Relaxed surfaces of PdZn7Ta16O48 (C2/m)

Miller indices refer to the conventional cell with roughly a = 13.4 Å, b = 13.4 Å, c = 9.2 Å, beta = 89.3°. A slab's termination, or an adsorbate's site, needn't be the most stable one. Unless it was free, the lattice is the bulk crystal's, which may come from another functional.

A (110) slab (96 O, 2 Pd, 32 Ta and 14 Zn atoms), relaxed in r2SCAN with the first 84 atoms held:
144
Lattice="9.2119 0 0 0.0727 9.4962 0 0 0 33.631" pbc="T T F"
O 0.145 6.315 11.823
O 6.361 1.454 11.886
O 0.122 1.557 11.85
O 3.125 6.231 11.914
O 6.377 6.225 11.908
O 3.111 1.566 12.024
O 7.701 3.827 12.324
O 1.818 8.618 12.34
O 7.762 8.6 12.331
O 1.74 3.913 12.41
O 4.74 3.929 12.425
O 4.762 8.699 12.399
Zn 0.109 0.079 13.319
Ta 3.168 0.088 13.288
Ta 6.262 0.071 13.35
Zn 0.145 4.828 13.319
Ta 6.287 4.794 13.285
Ta 3.215 4.862 13.353
O 4.741 0.956 14.239
O 4.762 5.726 14.213
O 7.763 5.742 14.228
O 7.684 1.037 14.298
O 1.74 1.055 14.307
O 1.802 5.828 14.314
O 6.391 8.089 14.614
O 3.125 3.43 14.73
O 6.377 3.425 14.724
O 0.145 3.34 14.815
O 0.169 8.098 14.788
O 3.142 8.202 14.752
Ta 7.854 7.141 15.619
Ta 1.706 2.454 15.678
Zn 4.751 2.454 15.706
Ta 7.797 2.481 15.706
Ta 1.742 7.234 15.712
Zn 4.794 7.232 15.711
O 0.145 1.557 16.608
O 6.391 6.141 16.573
O 0.169 6.315 16.581
O 3.115 1.489 16.651
O 6.388 1.514 16.677
O 3.142 6.279 16.685
O 7.499 8.475 16.946
O 1.818 3.87 17.115
O 7.762 3.861 17.097
O 1.782 8.662 17.132
O 4.762 3.93 17.195
O 4.793 8.707 17.177
Ta 6.299 0.068 18.029
Pd 0.145 0.106 18.067
Ta 3.203 0.144 18.105
Ta 3.241 4.823 18.075
Zn 0.182 4.854 18.067
Ta 6.334 4.885 18.059
O 4.814 5.779 18.939
O 4.783 1.001 18.957
O 7.793 1.046 19.002
O 1.813 5.847 19.038
O 7.757 5.839 19.02
O 2.076 1.233 19.188
O 6.434 3.429 19.449
O 0.218 8.151 19.526
O 3.187 8.194 19.458
O 6.461 8.22 19.483
O 0.194 3.393 19.553
O 3.184 3.567 19.561
Zn 4.781 2.476 20.424
Ta 7.833 2.474 20.422
Ta 1.779 7.227 20.428
Zn 4.824 7.254 20.429
Ta 1.721 2.568 20.515
Ta 7.869 7.254 20.456
O 0.194 1.61 21.346
O 0.218 6.368 21.319
O 6.434 1.507 21.382
O 3.198 6.284 21.41
O 6.45 6.278 21.404
O 3.184 1.619 21.52
O 7.773 3.88 21.82
O 1.891 8.671 21.836
O 7.835 8.653 21.827
O 1.813 3.966 21.906
O 4.813 3.982 21.921
O 4.834 8.752 21.895
O 7.779 9.34 7.442
O 1.842 9.387 7.444
O 1.896 4.038 7.581
O 7.599 4.048 7.56
O 4.745 4.229 7.641
O 4.788 8.908 7.621
Zn 0.138 3.739 7.966
Pd 0.132 0.651 8.382
Ta 3.179 0.064 8.615
Ta 6.268 0.053 8.573
Ta 3.201 4.734 8.688
Ta 6.305 4.74 8.686
O 4.723 1.258 9.287
O 7.659 1.324 9.393
O 4.749 5.925 9.401
O 1.981 6.059 9.417
O 7.522 6.051 9.426
O 1.809 1.314 9.487
O 3.131 8.322 9.992
O 6.424 8.343 9.975
O 0.14 3.371 10.084
O 3.142 3.519 10.111
O 6.331 3.5 10.076
O 0.16 8.107 10.095
Ta 1.663 7.204 10.894
Ta 7.851 7.21 10.909
Zn 4.73 2.384 10.964
Ta 7.794 2.424 10.988
Ta 1.645 2.522 11.025
Zn 4.757 7.112 10.977
Zn 0.172 0.071 22.784
Ta 3.229 0.129 22.799
Ta 6.3 0.107 22.819
Zn 0.205 4.833 22.821
Ta 6.358 4.84 22.797
Ta 3.3 4.876 22.845
O 4.807 1.018 23.747
O 7.777 1.243 23.667
O 1.761 1.258 23.689
O 4.838 5.788 23.736
O 1.843 6.031 23.686
O 7.851 5.978 23.652
O 2.99 3.772 24.345
O 6.631 3.775 24.33
O 6.676 8.489 24.307
O 0.189 3.661 24.426
O 0.233 8.403 24.389
O 3.026 8.56 24.356
Ta 7.858 2.437 25.082
Ta 1.727 2.452 25.096
Ta 1.799 7.23 25.093
Ta 7.926 7.177 25.067
Zn 4.787 1.677 25.691
Zn 4.858 6.439 25.697
O 0.183 1.866 26.107
O 0.251 6.646 26.108
O 3.051 1.858 26.242
O 6.528 1.864 26.228
O 3.119 6.614 26.233
O 6.601 6.605 26.222

A (110) slab (96 O, 2 Pd, 32 Ta and 14 Zn atoms), relaxed in r2SCAN with the first 84 atoms held:
144
Lattice="9.2119 0 0 0.0727 9.4962 0 0 0 33.5917" pbc="T T F"
O 4.783 1.001 11.793
O 7.793 1.046 11.838
O 4.814 5.779 11.775
O 1.813 5.847 11.873
O 7.757 5.839 11.855
O 2.076 1.233 12.024
O 6.434 3.429 12.285
O 3.187 8.194 12.293
O 6.461 8.22 12.319
O 0.194 3.393 12.389
O 3.184 3.567 12.396
O 0.218 8.151 12.362
Zn 4.781 2.476 13.259
Ta 7.833 2.474 13.258
Ta 1.779 7.227 13.264
Zn 4.824 7.254 13.264
Ta 7.869 7.254 13.291
Ta 1.721 2.568 13.351
O 6.434 1.507 14.218
O 0.194 1.61 14.182
O 3.198 6.284 14.245
O 6.45 6.278 14.24
O 0.218 6.368 14.155
O 3.184 1.619 14.355
O 7.773 3.88 14.656
O 1.813 3.966 14.741
O 1.891 8.671 14.672
O 7.835 8.653 14.663
O 4.834 8.752 14.731
O 4.813 3.982 14.757
Ta 3.241 0.141 15.62
Ta 6.36 4.847 15.617
Zn 0.182 0.132 15.651
Ta 6.334 0.124 15.682
Zn 0.218 4.881 15.651
Ta 3.288 4.914 15.685
O 4.835 5.779 16.545
O 4.814 1.009 16.57
O 1.813 1.108 16.639
O 7.757 1.09 16.63
O 7.835 5.795 16.56
O 1.875 5.881 16.646
O 6.464 8.142 16.946
O 0.218 3.393 17.147
O 3.198 3.483 17.062
O 6.45 3.478 17.056
O 0.242 8.151 17.12
O 3.214 8.255 17.083
Ta 1.779 2.507 18.01
Zn 4.824 2.507 18.037
Ta 7.869 2.534 18.038
Ta 7.926 7.193 17.951
Ta 1.815 7.287 18.044
Zn 4.867 7.285 18.042
O 0.218 1.61 18.94
O 6.464 6.194 18.905
O 0.242 6.368 18.913
O 3.187 1.541 18.983
O 6.461 1.567 19.008
O 3.214 6.332 19.017
O 7.572 8.528 19.278
O 1.891 3.923 19.446
O 7.835 3.914 19.428
O 4.834 3.982 19.527
O 1.855 8.715 19.464
O 4.865 8.76 19.509
Ta 6.372 0.121 20.361
Pd 0.218 0.159 20.399
Ta 3.276 0.197 20.437
Zn 0.254 4.907 20.399
Ta 3.313 4.876 20.407
Ta 6.407 4.938 20.39
O 4.855 1.054 21.289
O 7.866 1.099 21.334
O 4.886 5.832 21.271
O 1.885 5.9 21.369
O 7.83 5.891 21.351
O 2.148 1.286 21.52
O 6.506 3.482 21.781
O 3.26 8.247 21.789
O 6.533 8.273 21.815
O 0.267 3.446 21.885
O 3.257 3.62 21.892
O 0.291 8.204 21.858
O 6.387 7.642 7.325
O 3.058 3.198 7.53
O 6.536 3.196 7.506
O 2.972 7.844 7.495
O 0.19 2.986 7.604
O 0.115 7.833 7.595
Zn 4.802 3.405 8.051
Zn 4.724 7.976 8.065
Ta 7.742 7.121 8.468
Ta 1.753 2.538 8.649
Ta 7.832 2.538 8.645
Ta 1.646 7.287 8.65
O 6.566 5.762 9.268
O 0.151 6.019 9.265
O 2.926 1.181 9.359
O 6.609 1.212 9.361
O 0.163 1.328 9.366
O 2.929 5.995 9.421
O 7.471 8.258 9.855
O 4.766 3.919 10.025
O 4.795 8.721 9.965
O 1.797 3.722 10.073
O 7.823 3.699 10.08
O 1.754 8.513 10.06
Pd 0.126 0.073 10.897
Ta 6.308 0.078 10.852
Ta 3.211 0.158 10.94
Zn 0.196 4.91 10.914
Ta 3.272 4.87 10.916
Ta 6.345 4.873 10.909
Zn 4.895 7.358 22.737
Zn 4.865 2.595 22.759
Ta 7.935 2.56 22.751
Ta 1.839 7.31 22.764
Ta 7.959 7.308 22.772
Ta 1.804 2.627 22.861
O 6.474 1.413 23.609
O 3.307 6.191 23.627
O 6.501 6.173 23.62
O 0.278 1.657 23.702
O 0.29 6.406 23.675
O 3.289 1.512 23.764
O 7.669 3.643 24.267
O 2.13 8.435 24.263
O 7.696 8.377 24.305
O 4.916 8.529 24.336
O 2.087 3.712 24.395
O 4.9 3.795 24.371
Ta 6.395 0.224 25.033
Ta 6.449 4.978 25.035
Ta 3.313 0.222 25.079
Ta 3.373 5.027 25.067
Zn 0.264 0.978 25.65
Zn 0.324 5.786 25.66
O 4.875 0.745 26.103
O 4.93 5.572 26.077
O 1.983 0.769 26.243
O 7.727 0.823 26.165
O 7.797 5.553 26.166
O 2.07 5.694 26.199

A (010) slab (96 O, 2 Pd, 32 Ta and 14 Zn atoms), relaxed in r2SCAN with the first 60 atoms held:
144
Lattice="9.2119 0 0 0.1453 13.4671 0 0 0 27.6948" pbc="T T F"
Zn 0 0 12.167
Ta 3.07 0.048 12.167
O 4.617 1.267 12.167
O 7.617 1.29 12.167
O 1.657 1.411 12.167
Ta 7.708 3.262 12.167
Ta 1.597 3.394 12.167
Zn 4.649 3.392 12.167
O 7.354 5.144 12.167
O 1.637 5.408 12.167
O 4.647 5.471 12.167
Pd 0.073 6.734 12.167
Ta 6.227 6.68 12.167
Ta 3.131 6.787 12.167
O 4.71 7.996 12.167
O 7.72 8.06 12.167
O 2.003 8.323 12.167
Zn 4.708 10.076 12.167
Ta 7.761 10.073 12.167
Ta 1.649 10.205 12.167
O 7.701 12.056 12.167
O 1.74 12.177 12.167
O 4.74 12.2 12.167
Ta 6.287 13.419 12.167
O 9.235 3.354 13.432
O 0.122 10.113 13.432
O 6.246 3.226 13.549
O 2.996 3.403 13.53
O 6.361 10.064 13.53
O 3.111 10.241 13.549
O 3.042 6.716 14.146
O 6.315 6.752 14.146
O 2.98 0.004 14.153
O 0.073 6.734 14.225
O 6.377 13.463 14.153
O 0 0 14.277
Zn 4.606 0 15.533
Ta 7.651 0.02 15.514
O 1.673 1.997 15.534
O 7.617 1.978 15.528
O 4.616 2.096 15.549
Zn 0.036 3.367 15.515
Ta 3.095 3.351 15.543
Ta 6.189 3.383 15.488
O 4.668 4.637 15.482
O 7.612 4.736 15.496
O 1.667 4.755 15.503
Ta 1.633 6.714 15.516
Zn 4.679 6.734 15.498
Ta 7.724 6.753 15.516
O 1.745 8.731 15.496
O 7.69 8.712 15.503
O 4.689 8.83 15.482
Zn 0.109 10.1 15.515
Ta 3.168 10.084 15.488
Ta 6.262 10.116 15.543
O 4.741 11.371 15.549
O 1.74 11.489 15.528
O 7.684 11.47 15.534
Ta 1.706 13.448 15.514
O 2.844 0.012 7.369
O 6.514 13.455 7.369
O 3.013 6.749 7.457
O 6.344 6.719 7.457
O 0 0 7.582
O 0.073 6.734 7.625
Zn 4.606 0 7.691
O 4.619 2.204 8.421
Zn 4.679 6.734 8.379
O 4.738 11.263 8.421
O 1.665 2.098 8.647
O 7.587 2.059 8.618
O 1.708 4.675 8.608
O 7.649 8.792 8.608
O 1.77 11.409 8.618
O 7.692 11.369 8.647
Ta 1.566 0.021 8.705
O 4.65 4.633 8.711
O 7.6 4.636 8.656
Ta 7.678 6.704 8.682
Ta 1.679 6.763 8.682
O 1.757 8.831 8.656
O 4.707 8.834 8.711
Ta 7.791 13.446 8.705
Ta 6.183 3.331 8.929
Ta 3.086 3.391 8.923
Zn 9.24 3.353 8.908
Zn 0.117 10.114 8.908
Ta 3.174 10.136 8.929
Ta 6.271 10.076 8.923
O 0 0 10.089
O 0.073 6.734 10.149
O 2.84 0.012 10.241
O 2.945 6.712 10.234
O 6.412 6.755 10.234
O 6.517 13.455 10.241
O 6.181 3.219 10.763
O 3.067 3.375 10.78
O 6.291 10.092 10.78
O 3.176 10.248 10.763
O 9.241 3.365 10.9
O 0.116 10.103 10.9
O 0 0 16.708
O 0.073 6.734 16.768
O 6.162 0.01 16.936
O 3.12 6.713 16.902
O 6.237 6.754 16.902
O 3.195 13.457 16.936
O 6.413 3.337 17.443
O 2.944 10.131 17.443
O 2.874 3.404 17.452
O 6.483 10.063 17.452
O 0.038 3.388 17.59
O 9.319 10.079 17.59
Ta 6.163 0.018 18.78
Zn 0.073 6.734 18.771
Ta 3.14 6.698 18.755
Ta 6.217 6.77 18.755
Ta 3.195 13.449 18.78
Ta 1.573 3.389 18.999
Ta 7.661 3.407 18.967
O 7.599 5.447 19.044
O 1.758 8.02 19.044
Ta 1.696 10.061 18.967
Ta 7.784 10.078 18.999
O 1.665 1.29 19.13
O 7.575 1.281 19.136
O 1.684 5.464 19.059
O 4.684 5.511 19.117
O 4.673 7.956 19.117
O 7.674 8.003 19.059
O 1.783 12.186 19.136
O 7.692 12.177 19.13
Pd 0 0 19.187
O 4.607 1.218 19.16
O 4.751 12.249 19.16
Zn 4.636 3.299 19.792
Zn 4.721 10.169 19.792
O 9.234 3.386 20.109
O 0.123 10.081 20.109
O 2.893 3.387 20.285
O 6.38 3.366 20.289
O 2.977 10.101 20.289
O 6.464 10.08 20.285

A (100) slab (96 O, 2 Pd, 32 Ta and 14 Zn atoms), relaxed in r2SCAN with the first 60 atoms held:
144
Lattice="9.2119 0 0 0 13.3922 0 0 0 28.3671" pbc="T T F"
Zn 0.073 0 12.205
Ta 6.215 0 12.158
O 3.053 1.986 12.209
O 6.305 1.986 12.202
O 0.073 2.11 12.205
Ta 1.633 3.347 12.186
Ta 7.724 3.347 12.225
Zn 4.679 3.366 12.205
O 0.073 4.638 12.205
O 3.042 4.717 12.187
O 6.315 4.717 12.223
Pd 0.073 6.696 12.205
Ta 6.227 6.696 12.152
O 3.042 8.675 12.187
O 6.315 8.675 12.223
O 0.073 8.754 12.205
Ta 1.633 10.045 12.186
Zn 4.679 10.026 12.205
Ta 7.724 10.045 12.225
O 0.073 11.283 12.205
O 3.053 11.406 12.209
O 6.305 11.406 12.202
Ta 3.143 0 12.253
Ta 3.131 6.696 12.259
O 4.69 0 13.473
O 7.69 0 13.495
O 4.71 6.696 13.468
O 7.72 6.696 13.532
O 1.729 0 13.616
O 2.003 6.696 13.795
O 1.745 3.367 14.203
O 7.69 3.36 14.184
O 1.745 10.025 14.203
O 7.69 10.032 14.184
O 4.689 3.382 14.302
O 4.689 10.01 14.302
O 6.319 1.381 15.432
O 6.319 12.011 15.432
Ta 7.781 0 15.467
O 6.361 5.333 15.536
Zn 4.708 6.696 15.547
Ta 7.761 6.696 15.545
O 6.361 8.059 15.536
Ta 1.669 0 15.599
Zn 4.721 0 15.597
O 0.096 1.264 15.56
O 3.069 1.363 15.608
Zn 0.109 3.348 15.572
Ta 6.262 3.32 15.588
Ta 3.168 3.376 15.556
O 0.122 5.432 15.585
O 0.122 7.96 15.585
Zn 0.109 10.044 15.572
Ta 3.168 10.017 15.556
Ta 6.262 10.072 15.588
O 3.069 12.029 15.608
O 0.096 12.128 15.56
O 3.111 5.315 15.713
Ta 1.649 6.696 15.677
O 3.111 8.078 15.713
O 1.738 10.106 7.265
O 7.508 10.216 7.288
O 1.477 3.254 7.479
O 4.593 3.326 7.539
Zn 0.005 9.685 7.557
O 4.616 10.27 7.637
O 6.644 5.1 8.102
O 0.001 7.796 8.236
O 6.588 1.574 8.326
O 6.327 8.079 8.414
O 0.027 12.434 8.352
Ta 2.922 3.395 8.511
O 2.84 5.366 8.467
O 3.038 1.3 8.615
O 2.909 8.085 8.563
Ta 2.959 10.149 8.627
O 6.219 12.297 8.614
Ta 7.612 6.634 8.683
Ta 6.284 10.188 8.653
O 2.899 12.162 8.659
Ta 6.039 3.392 8.824
O 0.045 5.437 8.777
Ta 7.727 0.117 8.882
O 0.059 1.429 8.888
Ta 1.607 6.685 8.908
Zn 4.534 13.274 8.919
Ta 1.553 0.139 9.001
Zn 0.095 3.462 9.08
Zn 4.654 7.897 9.476
O 4.716 3.412 10.095
O 7.578 3.395 10.119
O 4.658 9.808 10.065
O 1.802 3.338 10.193
O 1.828 10.105 10.228
O 7.439 10.133 10.2
O 7.298 6.628 10.45
O 7.653 0.03 10.727
O 1.746 6.728 10.732
O 1.626 0 10.838
O 4.667 0.023 10.892
O 4.652 6.683 10.914
O 4.68 3.284 16.807
O 4.738 10.106 16.826
O 7.641 3.311 16.855
O 1.668 3.351 16.905
O 1.675 10.038 16.943
O 7.728 10.058 16.934
O 7.577 6.761 17.445
O 7.554 13.345 17.398
O 1.863 6.73 17.567
O 4.722 6.717 17.635
O 1.749 13.382 17.57
O 4.706 13.332 17.659
Pd 0.115 0.013 18.834
Ta 1.641 3.355 18.756
Zn 4.728 3.386 18.782
Ta 1.672 10.038 18.804
Zn 4.721 10.02 18.846
Ta 7.733 10.058 18.814
O 0.159 2.063 18.927
O 0.105 11.367 18.919
Ta 6.209 0.072 19.011
O 6.219 2.011 18.983
O 6.317 4.648 18.985
Ta 6.319 6.613 18.981
O 3.052 2.038 19.107
O 3.104 4.624 19.052
Ta 3.207 6.672 19.075
O 3.091 8.783 19.077
O 6.371 8.768 19.056
O 3.037 11.347 19.132
O 6.357 11.34 19.149
Ta 3.13 0.028 19.173
O 0.212 4.525 19.261
Ta 7.74 3.298 19.36
O 0.105 9.001 19.362
O 7.807 0.049 20.02
Zn 0.172 6.47 20.148
O 4.769 6.743 20.153
O 4.716 13.372 20.228
O 7.618 6.687 20.291
O 1.682 13.376 20.273
O 1.928 6.704 20.41
O 7.685 3.229 21.069

A (111) slab (96 O, 2 Pd, 32 Ta and 14 Zn atoms), relaxed in r2SCAN with the first 65 atoms held:
144
Lattice="9.4965 0 0 -0.017 13.1797 0 0 0 29.0861" pbc="T T F"
O 1.211 2.912 11.787
O 6.001 2.943 11.771
Ta 9.297 11.523 11.801
O 3.093 7.038 11.889
O 7.851 7.027 11.917
Ta 4.523 11.484 11.854
O 0.691 0.043 12.286
O 5.461 0.035 12.314
O 3.582 4.157 12.413
Ta 2.162 8.75 12.415
Ta 6.942 8.774 12.392
O 8.374 4.22 12.453
O 1.184 10.407 12.752
O 5.955 10.437 12.752
Zn 4.554 5.983 12.937
Pd 9.302 5.983 12.937
O 3.152 1.53 13.123
O 7.924 1.56 13.122
O 0.734 7.747 13.421
Ta 2.165 3.193 13.482
Ta 6.946 3.217 13.459
O 5.526 7.81 13.461
O 3.646 11.932 13.56
O 8.416 11.924 13.589
Ta 4.584 0.483 14.021
O 1.256 4.94 13.957
O 6.014 4.929 13.985
Ta 9.307 0.444 14.073
O 3.106 9.024 14.103
O 7.897 9.055 14.087
O 0.767 2.173 14.401
O 5.54 2.161 14.378
Zn 2.14 10.867 14.613
Zn 6.919 10.866 14.605
O 3.548 6.41 14.78
O 1.271 12.76 14.999
O 8.16 6.508 15.099
Ta 4.561 8.099 15.147
O 5.936 12.696 15.091
O 7.797 3.647 15.238
O 3.04 3.657 15.21
Ta 9.24 8.076 15.167
O 0.666 9.802 15.621
O 5.443 9.792 15.638
O 3.625 0.822 15.732
Ta 2.169 5.377 15.712
O 8.33 0.742 15.75
Ta 6.828 5.3 15.757
O 1.191 7.048 16.048
O 5.818 6.996 16.143
Zn 4.527 2.587 16.256
Zn 9.275 2.587 16.256
O 3.219 11.359 16.368
O 7.846 11.307 16.463
O 0.724 4.433 16.761
O 5.429 4.353 16.779
Ta 6.868 12.978 16.799
Ta 2.209 13.055 16.755
O 3.594 8.562 16.874
O 8.372 8.553 16.89
O 1.257 1.528 17.273
O 6.015 1.518 17.301
Ta 9.293 10.278 17.345
O 3.101 5.659 17.42
Ta 4.476 10.256 17.364
O 7.858 2.809 7.436
O 3.437 0.391 8.036
O 7.649 0.07 8.11
Zn 6.888 4.278 8.132
O 2.792 10.778 8.316
O 0.811 0.339 8.387
O 6.168 6.016 8.423
Ta 8.828 1.659 8.504
O 8.008 10.48 8.797
O 5.275 3.254 8.947
O 0.604 3.095 9.012
O 3.33 7.839 8.988
Ta 2.151 12.304 9.025
Ta 4.478 1.52 9.076
O 8.413 7.548 9.13
Ta 7.007 11.89 9.253
Zn 3.954 9.584 9.395
Zn 9.158 9.154 9.741
O 5.794 0.509 9.77
O 3.386 5.103 9.757
O 7.874 4.8 9.903
Ta 7.014 6.696 9.919
O 5.319 11.092 9.972
Ta 2.439 6.714 10.124
O 0.799 11.426 10.18
O 8.27 2.025 10.257
O 0.885 5.546 10.284
O 3.493 2.19 10.47
Ta 9.426 3.941 10.573
O 6.112 8.315 10.678
O 1.286 8.368 10.699
O 3.143 12.647 10.675
Ta 4.629 4.075 10.771
O 7.802 12.431 10.864
O 5.578 5.595 11.201
Zn 6.93 1.116 11.379
Zn 2.15 1.079 11.476
O 3.499 9.9 11.46
O 8.338 9.855 11.504
O 7.806 5.578 17.477
O 0.895 11.79 17.47
O 5.594 11.789 17.649
Zn 6.915 7.491 17.709
Zn 2.192 7.498 17.781
O 3.472 2.961 18.099
O 8.33 3.001 18.307
Ta 4.393 4.497 18.446
O 1.109 9.205 18.427
O 2.981 0.226 18.508
O 7.795 0.177 18.503
Ta 9.283 4.745 18.522
O 5.987 9.09 18.591
O 5.569 6.368 18.777
O 0.899 6.47 18.932
Ta 6.876 2.037 18.987
O 3.601 10.439 19.088
O 8.265 10.479 19.084
Ta 1.993 1.731 19.261
O 1.112 3.637 19.334
O 5.805 3.52 19.362
O 3.251 7.952 19.502
Pd 9.148 12.322 19.596
O 0.587 0.801 20.026
Ta 2.013 9.771 19.956
O 8.53 5.42 20.164
Ta 4.612 7.009 20.189
Ta 6.959 9.415 20.223
O 3.809 5.247 20.283
O 1.068 11.219 20.475
O 6.766 1.256 20.676
Ta 0.301 6.823 20.696
O 8.277 8.151 20.667
O 2.814 2.399 20.793
Zn 6.95 12.658 20.91
Zn 2.17 4.156 21.057
O 5.648 8.199 21.2
O 1.41 8.411 21.152
O 6.625 10.907 21.255
O 1.252 5.664 21.757
